Relaxed structures from a DFT study of Mn on Au's site at the 1/2⟨110⟩ 60° dislocation in Au (Fm-3m)

They can include metastable forms and reference structures, such as a clean host or a free molecule. Learned potentials proposed many of the starting structures, and made any amorphous part.

The defect in the dipole's cell (Au629Mn, net moment 4.2 μB), relaxed in PBEsol with the first 429 atoms held:
630
Lattice="43.9403 0 -0.7218 1.2405 28.2963 0.7132 0 0 8.6613" pbc="T T T"
Au 36.045 0.956 -0.277
Au 20.598 1.246 -0.286
Au 27.482 3.318 -0.309
Au 32.586 3.256 -0.284
Au 22.343 3.484 -0.265
Au 42.462 10.467 -0.264
Au 44.093 12.923 -0.321
Au 37.706 3.279 -0.156
Au 29.203 5.614 -0.243
Au 34.266 5.583 -0.192
Au 24.117 5.735 -0.234
Au 30.933 7.942 -0.177
Au 25.957 8.037 -0.189
Au 40.888 8.031 -0.162
Au 37.557 10.347 -0.157
Au 39.202 12.779 -0.186
Au 40.848 15.215 -0.201
Au 42.473 17.647 -0.219
Au 41.219 1.049 -0.068
Au 39.33 5.637 -0.109
Au 35.922 7.942 -0.146
Au 42.842 3.41 -0.025
Au 3.418 10.666 0.269
Au 1.867 8.208 0.388
Au 1.799 15.387 0.369
Au 20.11 27.293 0.397
Au 40.818 26.998 0.543
Au 42.774 22.468 0.58
Au 0.494 5.775 0.713
Au 44.384 24.811 0.692
Au 2.457 1.239 0.805
Au 4.097 3.591 0.917
Au 7.662 1.351 1.085
Au 30.035 3.273 1.136
Au 18.012 1.334 1.193
Au 12.848 1.4 1.218
Au 35.143 3.259 1.212
Au 24.919 3.391 1.15
Au 19.751 3.582 1.217
Au 31.735 5.588 1.218
Au 26.666 5.664 1.198
Au 21.545 5.822 1.233
Au 5.761 5.899 1.224
Au 43.357 8.107 1.224
Au 40.011 10.398 1.245
Au 41.647 12.837 1.196
Au 43.294 15.285 1.17
Au 38.634 0.983 1.28
Au 9.334 3.659 1.262
Au 14.542 3.7 1.284
Au 36.798 5.597 1.295
Au 16.305 5.97 1.303
Au 33.429 7.931 1.283
Au 28.44 7.978 1.257
Au 38.409 7.977 1.301
Au 23.492 8.119 1.263
Au 18.646 8.322 1.307
Au 41.597 20.023 1.274
Au 43.805 1.14 1.448
Au 40.27 3.332 1.357
Au 41.872 5.698 1.374
Au 11.007 5.981 1.366
Au 9.122 8.33 1.445
Au 13.89 8.419 1.369
Au 20.42 10.669 1.357
Au 15.572 10.831 1.417
Au 10.721 10.801 1.496
Au 12.356 13.234 1.533
Au 17.24 13.196 1.471
Au 18.917 15.545 1.533
Au 4.005 22.616 1.545
Au 2.067 27.171 1.468
Au 5.866 10.718 1.619
Au 7.485 13.149 1.627
Au 9.132 15.587 1.625
Au 14.023 15.634 1.564
Au 10.79 18.008 1.618
Au 15.715 18.008 1.606
Au 7.477 20.34 1.625
Au 12.456 20.394 1.639
Au 9.081 22.722 1.625
Au 5.604 24.982 1.56
Au 7.237 27.334 1.633
Au 4.296 8.295 1.67
Au 4.246 15.476 1.737
Au 5.88 17.917 1.686
Au 2.531 20.204 1.712
Au 17.445 20.357 1.665
Au 14.144 22.739 1.703
Au 10.732 25.063 1.705
Au 0.971 10.565 1.813
Au 2.598 13.026 1.765
Au 0.98 17.745 1.847
Au 15.841 25.058 1.786
Au 12.407 27.382 1.825
Au 17.54 27.356 1.858
Au 41.772 24.726 1.986
Au 43.414 27.073 2.108
Au 1.488 3.501 2.22
Au 3.093 5.848 2.314
Au 5.052 1.319 2.366
Au 36.045 0.956 2.61
Au 20.598 1.246 2.601
Au 10.262 1.38 2.627
Au 27.482 3.318 2.578
Au 32.586 3.256 2.603
Au 22.343 3.484 2.622
Au 6.723 3.623 2.591
Au 29.203 5.614 2.644
Au 42.462 10.467 2.623
Au 44.093 12.923 2.566
Au 44.024 20.101 2.555
Au 15.429 1.388 2.66
Au 37.706 3.279 2.731
Au 11.938 3.695 2.737
Au 17.148 3.66 2.698
Au 34.266 5.583 2.695
Au 24.117 5.735 2.653
Au 18.942 5.908 2.709
Au 30.933 7.942 2.711
Au 35.922 7.942 2.741
Au 25.957 8.037 2.698
Au 40.888 8.031 2.725
Au 21.054 8.219 2.725
Au 37.557 10.347 2.73
Au 39.202 12.779 2.701
Au 40.848 15.215 2.687
Au 42.473 17.647 2.668
Au 41.219 1.049 2.819
Au 39.33 5.637 2.779
Au 8.383 5.939 2.796
Au 13.651 5.997 2.784
Au 11.514 8.386 2.846
Au 16.263 8.397 2.781
Au 22.843 10.556 2.78
Au 17.998 10.77 2.828
Au 42.842 3.41 2.863
Au 13.146 10.839 2.897
Au 19.678 13.114 2.891
Au 14.798 13.238 2.943
Au 1.439 22.538 2.922
Au 3.031 24.902 2.941
Au 6.713 8.3 2.967
Au 8.297 10.752 2.992
Au 9.92 13.196 3.019
Au 11.576 15.624 3.033
Au 16.472 15.608 2.99
Au 18.173 17.963 3.049
Au 6.548 22.679 3.028
Au 4.653 27.264 2.984
Au 5.044 13.1 3.134
Au 6.69 15.538 3.118
Au 8.333 17.971 3.086
Au 13.252 18.023 3.052
Au 4.998 20.283 3.091
Au 9.963 20.378 3.069
Au 14.952 20.387 3.098
Au 11.613 22.74 3.112
Au 8.168 25.039 3.072
Au 3.418 10.666 3.156
Au 3.428 17.845 3.199
Au 16.676 22.719 3.165
Au 18.393 25.019 3.232
Au 13.289 25.069 3.204
Au 9.827 27.364 3.191
Au 1.867 8.208 3.275
Au 1.799 15.387 3.256
Au 20.11 27.293 3.284
Au 14.975 27.384 3.3
Au 40.818 26.998 3.43
Au 42.774 22.468 3.467
Au 0.494 5.775 3.6
Au 44.384 24.811 3.579
Au 2.457 1.239 3.692
Au 4.097 3.591 3.804
Au 7.662 1.351 3.972
Au 30.035 3.273 4.023
Au 24.919 3.391 4.037
Au 18.012 1.334 4.08
Au 12.848 1.4 4.105
Au 35.143 3.259 4.099
Au 19.751 3.582 4.104
Au 9.334 3.659 4.149
Au 31.735 5.588 4.105
Au 26.666 5.664 4.085
Au 21.545 5.822 4.12
Au 5.761 5.899 4.111
Au 28.44 7.978 4.144
Au 43.357 8.107 4.111
Au 40.011 10.398 4.132
Au 41.647 12.837 4.083
Au 43.294 15.285 4.057
Au 38.634 0.983 4.167
Au 40.27 3.332 4.244
Au 14.542 3.7 4.171
Au 36.798 5.597 4.182
Au 16.305 5.97 4.191
Au 33.429 7.931 4.17
Au 38.409 7.977 4.188
Au 23.492 8.119 4.15
Au 18.646 8.322 4.194
Au 20.42 10.669 4.245
Au 41.597 20.023 4.161
Au 43.805 1.14 4.335
Au 41.872 5.698 4.261
Au 11.007 5.981 4.253
Au 9.122 8.33 4.332
Au 13.89 8.419 4.257
Au 15.572 10.831 4.304
Au 10.721 10.801 4.383
Au 12.356 13.234 4.42
Au 17.24 13.196 4.358
Au 18.917 15.545 4.42
Au 4.005 22.616 4.433
Au 5.604 24.982 4.447
Au 2.067 27.171 4.355
Au 5.866 10.718 4.506
Au 7.485 13.149 4.514
Au 9.132 15.587 4.512
Au 14.023 15.634 4.451
Au 10.79 18.008 4.505
Au 15.715 18.008 4.493
Au 7.477 20.34 4.512
Au 12.456 20.394 4.526
Au 9.081 22.722 4.512
Au 7.237 27.334 4.52
Au 4.296 8.295 4.557
Au 4.246 15.476 4.624
Au 5.88 17.917 4.573
Au 2.531 20.204 4.599
Au 17.445 20.357 4.552
Au 14.144 22.739 4.59
Au 10.732 25.063 4.592
Au 0.971 10.565 4.7
Au 2.598 13.026 4.652
Au 0.98 17.745 4.734
Au 15.841 25.058 4.673
Au 12.407 27.382 4.712
Au 17.54 27.356 4.746
Au 41.772 24.726 4.873
Au 43.414 27.073 4.996
Au 1.488 3.501 5.107
Au 3.093 5.848 5.201
Au 5.052 1.319 5.253
Au 44.024 20.101 5.442
Au 36.045 0.956 5.497
Au 20.598 1.246 5.488
Au 10.262 1.38 5.514
Au 15.429 1.388 5.547
Au 27.482 3.318 5.465
Au 32.586 3.256 5.49
Au 22.343 3.484 5.51
Au 6.723 3.623 5.478
Au 29.203 5.614 5.531
Au 24.117 5.735 5.54
Au 42.462 10.467 5.51
Au 44.093 12.923 5.453
Au 37.706 3.279 5.618
Au 11.938 3.695 5.624
Au 17.148 3.66 5.586
Au 34.266 5.583 5.582
Au 18.942 5.908 5.596
Au 30.933 7.942 5.598
Au 35.922 7.942 5.628
Au 25.957 8.037 5.586
Au 40.888 8.031 5.612
Au 21.054 8.219 5.612
Au 37.557 10.347 5.617
Au 39.202 12.779 5.588
Au 40.848 15.215 5.574
Au 42.473 17.647 5.555
Au 41.219 1.049 5.706
Au 39.33 5.637 5.666
Au 8.383 5.94 5.683
Au 13.651 5.997 5.671
Au 11.514 8.386 5.733
Au 16.263 8.397 5.668
Au 22.843 10.556 5.667
Au 17.998 10.77 5.715
Au 42.842 3.41 5.75
Au 13.145 10.839 5.784
Au 19.678 13.114 5.778
Au 14.798 13.238 5.83
Au 1.439 22.538 5.809
Au 3.031 24.902 5.828
Au 6.713 8.3 5.855
Au 8.297 10.752 5.879
Au 9.92 13.196 5.906
Au 11.576 15.624 5.92
Au 16.472 15.608 5.877
Au 13.252 18.023 5.939
Au 18.173 17.963 5.936
Au 6.548 22.679 5.916
Au 4.653 27.264 5.871
Au 3.418 10.666 6.043
Au 5.044 13.1 6.021
Au 6.69 15.538 6.005
Au 8.333 17.971 5.973
Au 4.998 20.283 5.978
Au 9.963 20.378 5.956
Au 14.952 20.387 5.985
Au 11.613 22.74 5.999
Au 8.168 25.039 5.959
Au 1.799 15.387 6.143
Au 3.428 17.845 6.086
Au 16.676 22.719 6.052
Au 18.393 25.019 6.119
Au 13.289 25.069 6.091
Au 9.827 27.364 6.078
Au 1.867 8.208 6.162
Au 20.11 27.293 6.171
Au 14.975 27.384 6.187
Au 40.818 26.998 6.317
Au 42.774 22.468 6.354
Au 0.494 5.775 6.487
Au 44.384 24.811 6.466
Au 2.457 1.239 6.579
Au 4.097 3.591 6.692
Au 7.662 1.351 6.859
Au 30.035 3.273 6.91
Au 24.919 3.391 6.925
Au 43.294 15.285 6.944
Au 18.012 1.334 6.968
Au 12.848 1.4 6.992
Au 35.143 3.259 6.987
Au 19.751 3.582 6.991
Au 9.334 3.659 7.037
Au 31.735 5.588 6.992
Au 26.666 5.664 6.973
Au 21.545 5.822 7.007
Au 5.761 5.899 6.998
Au 28.44 7.978 7.031
Au 23.492 8.119 7.038
Au 43.357 8.107 6.999
Au 40.011 10.398 7.019
Au 41.647 12.837 6.971
Au 41.597 20.023 7.048
Au 38.634 0.983 7.053
Au 40.27 3.332 7.131
Au 14.542 3.7 7.058
Au 36.798 5.597 7.069
Au 41.872 5.698 7.149
Au 11.007 5.981 7.14
Au 16.305 5.97 7.078
Au 33.429 7.931 7.057
Au 38.409 7.977 7.075
Au 18.646 8.322 7.081
Au 13.89 8.419 7.144
Au 20.42 10.669 7.131
Au 43.805 1.14 7.223
Au 9.122 8.33 7.219
Au 15.572 10.831 7.191
Au 17.24 13.196 7.245
Au 2.067 27.171 7.242
Au 10.721 10.801 7.27
Au 12.356 13.234 7.307
Au 18.917 15.545 7.307
Au 14.023 15.634 7.338
Au 4.005 22.616 7.32
Au 5.604 24.982 7.334
Au 4.296 8.295 7.444
Au 5.866 10.718 7.393
Au 7.485 13.149 7.402
Au 9.132 15.587 7.399
Au 10.79 18.008 7.392
Au 15.715 18.008 7.38
Au 7.477 20.34 7.399
Au 12.456 20.394 7.413
Au 17.445 20.357 7.439
Au 9.081 22.722 7.399
Au 7.237 27.334 7.407
Au 2.598 13.026 7.539
Au 4.246 15.476 7.511
Au 5.88 17.917 7.461
Au 2.531 20.204 7.486
Au 14.144 22.739 7.477
Au 10.732 25.063 7.479
Au 0.971 10.565 7.586
Au 0.98 17.745 7.621
Au 15.841 25.058 7.56
Au 12.407 27.382 7.599
Au 17.54 27.356 7.633
Au 41.772 24.726 7.76
Au 43.414 27.073 7.883
Au 1.488 3.502 7.994
Au 5.052 1.319 8.14
Au 3.093 5.848 8.088
Au 44.024 20.101 8.33
Au 10.262 1.38 8.401
Au 15.429 1.388 8.434
Au 6.723 3.623 8.365
Au 11.938 3.695 8.511
Au 17.148 3.66 8.472
Au 18.942 5.908 8.483
Au 21.054 8.219 8.499
Au 8.383 5.939 8.569
Au 13.651 5.997 8.558
Au 11.514 8.386 8.62
Au 16.263 8.397 8.555
Au 22.843 10.556 8.554
Au 17.998 10.77 8.602
Au 6.713 8.3 8.741
Au 13.146 10.839 8.671
Au 19.678 13.114 8.665
Au 14.798 13.238 8.717
Au 1.439 22.538 8.695
Au 3.031 24.902 8.715
Au 8.297 10.752 8.766
Au 9.92 13.196 8.793
Au 11.576 15.624 8.807
Au 16.472 15.608 8.764
Au 13.252 18.023 8.826
Au 18.173 17.963 8.823
Au 9.963 20.378 8.843
Au 6.548 22.679 8.802
Au 8.168 25.039 8.846
Au 4.653 27.264 8.757
Au 5.044 13.1 8.908
Au 6.69 15.538 8.892
Au 8.333 17.971 8.86
Au 4.998 20.283 8.865
Au 14.952 20.387 8.872
Au 11.613 22.74 8.886
Au 16.676 22.719 8.939
Au 3.428 17.845 8.973
Au 18.393 25.019 9.006
Au 13.289 25.069 8.977
Au 9.827 27.364 8.965
Au 14.975 27.384 9.074
Au 30.897 0.942 -0.38
Au 25.765 1.044 -0.359
Au 32.637 10.305 -0.128
Au 27.72 10.379 -0.126
Au 29.42 12.734 -0.066
Au 34.316 12.699 -0.105
Au 35.972 15.124 -0.09
Au 37.597 17.568 -0.061
Au 24.542 12.897 -0.036
Au 31.093 15.101 -0.015
Au 26.22 15.246 0.036
Au 32.756 17.481 0.029
Au 39.176 20.022 -0.03
Au 21.355 15.454 0.074
Au 27.917 17.623 0.097
Au 23.057 17.793 0.144
Mn 29.647 19.916 0.14
Au 34.37 19.934 0.082
Au 32.188 22.334 0.144
Au 37.484 22.38 0.12
Au 24.861 20.13 0.197
Au 19.935 20.303 0.223
Au 26.926 22.445 0.212
Au 33.921 24.622 0.184
Au 28.733 24.659 0.224
Au 21.758 22.605 0.27
Au 39.145 24.696 0.317
Au 23.529 24.861 0.301
Au 30.442 26.94 0.264
Au 35.604 26.938 0.289
Au 25.275 27.097 0.323
Au 33.465 0.94 1.092
Au 28.333 0.977 1.065
Au 23.184 1.143 1.117
Au 30.174 10.327 1.316
Au 35.1 10.314 1.308
Au 25.276 10.456 1.323
Au 36.76 12.733 1.305
Au 38.407 15.169 1.304
Au 40.026 17.601 1.316
Au 31.867 12.697 1.361
Au 26.979 12.805 1.391
Au 22.111 13.008 1.426
Au 33.535 15.09 1.396
Au 35.175 17.52 1.434
Au 28.655 15.162 1.451
Au 23.787 15.345 1.499
Au 30.32 17.535 1.501
Au 31.97 19.91 1.532
Au 36.765 19.991 1.486
Au 25.482 17.686 1.566
Au 20.621 17.89 1.599
Au 27.3 20.034 1.59
Au 29.557 22.301 1.59
Au 34.855 22.339 1.557
Au 31.313 24.618 1.646
Au 22.408 20.225 1.658
Au 40.107 22.419 1.679
Au 24.326 22.521 1.69
Au 19.211 22.673 1.724
Au 36.532 24.659 1.653
Au 26.119 24.762 1.708
Au 33.019 26.921 1.701
Au 27.863 26.998 1.732
Au 20.953 24.951 1.774
Au 38.205 26.967 1.826
Au 22.689 27.201 1.807
Au 30.897 0.942 2.507
Au 25.763 1.047 2.527
Au 32.637 10.303 2.758
Au 27.718 10.378 2.761
Au 29.419 12.734 2.819
Au 34.315 12.699 2.782
Au 35.972 15.124 2.798
Au 37.596 17.569 2.827
Au 24.542 12.895 2.851
Au 31.094 15.096 2.871
Au 26.218 15.234 2.921
Au 32.746 17.49 2.916
Au 39.179 20.022 2.854
Au 21.355 15.454 2.961
Au 27.895 17.571 2.988
Au 23.055 17.794 3.031
Au 29.643 19.922 3.005
Au 34.372 19.934 2.968
Au 32.22 22.325 3.034
Au 37.485 22.38 3.008
Au 24.853 20.129 3.082
Au 19.931 20.301 3.109
Au 26.92 22.43 3.1
Au 33.928 24.626 3.07
Au 28.721 24.663 3.11
Au 21.756 22.604 3.157
Au 39.146 24.696 3.205
Au 23.527 24.86 3.188
Au 30.439 26.94 3.15
Au 35.605 26.94 3.176
Au 25.274 27.097 3.211
Au 33.465 0.94 3.979
Au 28.333 0.976 3.952
Au 23.185 1.143 4.004
Au 30.174 10.326 4.203
Au 35.1 10.313 4.195
Au 25.275 10.454 4.211
Au 31.868 12.69 4.249
Au 36.76 12.732 4.191
Au 38.408 15.169 4.191
Au 40.027 17.602 4.203
Au 26.976 12.798 4.279
Au 22.11 13.007 4.313
Au 28.654 15.141 4.343
Au 33.534 15.091 4.282
Au 35.171 17.521 4.319
Au 23.787 15.343 4.386
Au 30.323 17.498 4.399
Au 32.002 19.903 4.446
Au 36.773 19.989 4.371
Au 34.864 22.338 4.445
Au 25.476 17.683 4.456
Au 20.622 17.89 4.488
Au 27.265 20.023 4.498
Au 22.398 20.224 4.546
Au 29.556 22.348 4.502
Au 31.32 24.621 4.527
Au 36.534 24.66 4.54
Au 40.109 22.419 4.566
Au 24.322 22.519 4.576
Au 19.21 22.673 4.611
Au 26.12 24.76 4.593
Au 33.018 26.922 4.589
Au 27.858 27.005 4.62
Au 20.953 24.951 4.661
Au 38.206 26.968 4.713
Au 22.688 27.201 4.694
Au 30.897 0.942 5.395
Au 25.764 1.047 5.417
Au 32.637 10.302 5.647
Au 27.719 10.376 5.649
Au 29.42 12.728 5.71
Au 34.315 12.698 5.669
Au 24.542 12.896 5.739
Au 35.972 15.123 5.684
Au 37.596 17.568 5.712
Au 39.179 20.023 5.746
Au 31.094 15.093 5.76
Au 26.218 15.235 5.81
Au 21.355 15.454 5.848
Au 32.746 17.487 5.807
Au 27.898 17.573 5.869
Au 23.057 17.794 5.92
Au 29.639 19.928 5.935
Au 34.375 19.933 5.857
Au 32.219 22.325 5.916
Au 37.484 22.38 5.895
Au 24.855 20.13 5.972
Au 19.931 20.302 6
Au 26.918 22.432 5.983
Au 21.757 22.606 6.044
Au 33.927 24.626 5.958
Au 28.722 24.661 5.999
Au 30.438 26.939 6.038
Au 39.146 24.696 6.092
Au 23.528 24.86 6.075
Au 35.605 26.94 6.063
Au 25.274 27.097 6.097
Au 28.333 0.977 6.84
Au 33.465 0.94 6.867
Au 23.185 1.142 6.891
Au 30.175 10.325 7.091
Au 35.1 10.314 7.082
Au 25.276 10.456 7.098
Au 31.868 12.695 7.136
Au 36.76 12.732 7.079
Au 38.407 15.169 7.078
Au 40.026 17.601 7.09
Au 26.978 12.803 7.168
Au 22.111 13.008 7.201
Au 33.535 15.089 7.168
Au 28.654 15.155 7.233
Au 35.174 17.519 7.205
Au 23.788 15.346 7.275
Au 30.322 17.527 7.299
Au 25.485 17.689 7.344
Au 36.765 19.989 7.259
Au 34.854 22.339 7.334
Au 20.62 17.89 7.374
Au 31.972 19.913 7.359
Au 27.303 20.043 7.407
Au 22.409 20.225 7.433
Au 29.553 22.301 7.411
Au 31.312 24.618 7.41
Au 36.532 24.659 7.427
Au 40.108 22.419 7.452
Au 24.325 22.521 7.465
Au 19.211 22.674 7.498
Au 26.119 24.763 7.48
Au 20.954 24.951 7.548
Au 33.018 26.921 7.476
Au 27.864 26.997 7.506
Au 38.205 26.967 7.6
Au 22.688 27.201 7.58
